Relaxed structures: Pm-3m HoMg(100) on Pnma Sb2S3(100)

6 cells of HoMg(100) on 2 of Sb2S3(100), with [010] along [010]; the film is strained by +2.0% and −0.6% in the plane and −0.7% along its normal. The learned potential PET-MAD placed the film on the substrate, for up to three pairs of terminations. DFT then relaxed up to 6 Å on each side of the interface, with the rest of the substrate held and the rest of the film rigid, and the same atoms of each slab alone.

The interface (24 Ho, 24 Mg, 48 S and 32 Sb atoms), relaxed in r2SCAN+rVV10:
128
Lattice="7.6777 0 0 0 11.2201 0 0 0 50.4" pbc="T T F"
S 0.951 2.081 6.813
S 4.79 2.081 6.813
Sb 2.872 0.428 7.502
Sb 6.71 0.428 7.502
S 2.871 4.945 7.554
S 6.71 4.945 7.554
S 0.956 9.772 8.63
S 4.794 9.772 8.63
Sb 0.952 3.829 8.741
Sb 4.791 3.829 8.741
Sb 2.875 7.598 9.49
Sb 6.714 7.598 9.49
S 2.875 1.307 9.773
S 6.713 1.307 9.773
S 0.954 6.249 10.524
S 4.793 6.249 10.524
Sb 0.949 10.801 10.866
Sb 4.788 10.801 10.866
S 2.873 9.023 11.541
S 6.712 9.023 11.541
S 0.96 3.47 12.543
S 4.799 3.47 12.543
Sb 2.879 5.224 13.196
Sb 6.718 5.224 13.196
S 2.879 0.681 13.467
S 6.718 0.681 13.467
S 0.96 6.979 14.316
S 4.799 6.979 14.316
Sb 0.96 1.948 14.561
Sb 4.799 1.948 14.561
Sb 2.879 9.272 15.217
Sb 6.718 9.272 15.217
S 2.879 4.241 15.461
S 6.718 4.241 15.461
S 0.96 10.539 16.31
S 4.799 10.539 16.31
Sb 0.96 5.997 16.582
Sb 4.799 5.997 16.582
S 2.879 7.751 17.234
S 6.718 7.751 17.234
S 0.96 2.14 18.265
S 4.799 2.14 18.265
Sb 2.879 0.387 18.917
Sb 6.718 0.387 18.917
S 2.879 4.929 19.189
S 6.718 4.929 19.189
S 0.96 9.851 20.038
S 4.799 9.851 20.038
Sb 0.96 3.662 20.282
Sb 4.799 3.662 20.282
Sb 2.879 7.558 20.938
Sb 6.718 7.558 20.938
S 2.879 1.369 21.183
S 6.718 1.369 21.183
S 0.96 6.291 22.032
S 4.799 6.291 22.032
Sb 0.96 10.834 22.303
Sb 4.799 10.834 22.303
S 2.879 9.08 22.956
S 6.718 9.08 22.956
S 0.904 3.592 23.857
S 4.823 3.391 23.982
Sb 6.898 5.455 24.723
Sb 3.028 5.668 24.802
S 2.803 0.646 25.046
S 6.653 0.538 25.521
S 1.036 6.867 25.722
Sb 1.065 2.347 25.895
S 4.794 7.067 25.958
Sb 4.655 2.417 26.113
Sb 7.44 9.6 26.532
S 6.65 4.098 26.905
S 2.858 4.174 26.883
Sb 2.248 10.745 27.231
Ho 6.934 1.107 28.23
Sb 4.801 6.904 28.531
Sb 1.041 6.89 28.825
S 0.953 2.913 29.537
S 4.917 2.881 29.519
Ho 6.752 4.811 29.517
Ho 2.946 4.769 29.569
S 4.965 10.767 29.596
Ho 6.755 8.846 29.749
Ho 2.953 8.878 29.883
S 0.882 10.726 29.905
Ho 2.915 1.186 30.015
Mg 0.993 6.787 31.86
Mg 4.887 6.776 31.885
Mg 4.943 3.101 32.02
Mg 0.945 3.113 32.053
Mg 4.921 10.585 32.119
Mg 1.016 10.528 32.301
Ho 2.956 4.96 33.918
Ho 2.984 1.251 33.983
Ho 6.764 4.964 33.974
Ho 2.994 8.622 33.956
Ho 6.752 8.62 33.991
Ho 6.771 1.243 34.107
Mg 1.03 3.074 35.858
Mg 4.869 3.074 35.858
Mg 1.03 6.814 35.858
Mg 4.869 6.814 35.858
Mg 1.03 10.554 35.858
Mg 4.869 10.554 35.858
Ho 2.949 1.204 37.726
Ho 6.788 1.204 37.726
Ho 2.949 4.944 37.726
Ho 6.788 4.944 37.726
Ho 2.949 8.684 37.726
Ho 6.788 8.684 37.726
Mg 1.031 3.073 39.601
Mg 4.87 3.073 39.601
Mg 1.031 6.814 39.601
Mg 4.87 6.814 39.601
Mg 1.031 10.553 39.601
Mg 4.87 10.553 39.601
Ho 2.947 1.204 41.513
Ho 6.786 1.204 41.513
Ho 2.947 4.944 41.513
Ho 6.786 4.944 41.513
Ho 2.947 8.684 41.513
Ho 6.786 8.684 41.513
Mg 1.03 3.074 43.467
Mg 4.869 3.074 43.467
Mg 1.03 6.814 43.467
Mg 4.869 6.814 43.467
Mg 1.03 10.554 43.467
Mg 4.869 10.554 43.467

The strained slab of Pm-3m HoMg(100) alone (24 Ho and 24 Mg atoms), relaxed in r2SCAN+rVV10:
48
Lattice="7.6777 0 0 0 11.2201 0 0 0 26.88" pbc="T T F"
Ho 2.915 1.185 6.88
Ho 6.754 1.185 6.88
Ho 2.915 4.925 6.88
Ho 6.754 4.925 6.88
Ho 2.915 8.665 6.88
Ho 6.754 8.665 6.88
Mg 0.996 3.054 8.677
Mg 4.834 3.054 8.677
Mg 0.996 6.794 8.677
Mg 4.834 6.794 8.677
Mg 0.996 10.534 8.677
Mg 4.834 10.534 8.677
Ho 2.915 1.184 10.545
Ho 6.754 1.184 10.545
Ho 2.915 4.924 10.545
Ho 6.754 4.924 10.545
Ho 2.915 8.664 10.545
Ho 6.754 8.664 10.545
Mg 0.996 3.053 12.456
Mg 4.835 3.053 12.456
Mg 0.996 6.793 12.456
Mg 4.835 6.793 12.456
Mg 0.996 10.533 12.456
Mg 4.835 10.533 12.456
Ho 2.916 1.183 14.323
Ho 6.755 1.183 14.323
Ho 2.916 4.923 14.323
Ho 6.755 4.923 14.323
Ho 2.916 8.663 14.323
Ho 6.755 8.663 14.323
Mg 0.997 3.053 16.198
Mg 4.836 3.053 16.198
Mg 0.997 6.793 16.198
Mg 4.836 6.793 16.198
Mg 0.997 10.533 16.198
Mg 4.836 10.533 16.198
Ho 2.913 1.183 18.11
Ho 6.752 1.183 18.11
Ho 2.913 4.923 18.11
Ho 6.752 4.923 18.11
Ho 2.913 8.663 18.11
Ho 6.752 8.663 18.11
Mg 0.996 3.053 20.065
Mg 4.835 3.053 20.065
Mg 0.996 6.793 20.065
Mg 4.835 6.793 20.065
Mg 0.996 10.533 20.065
Mg 4.835 10.533 20.065
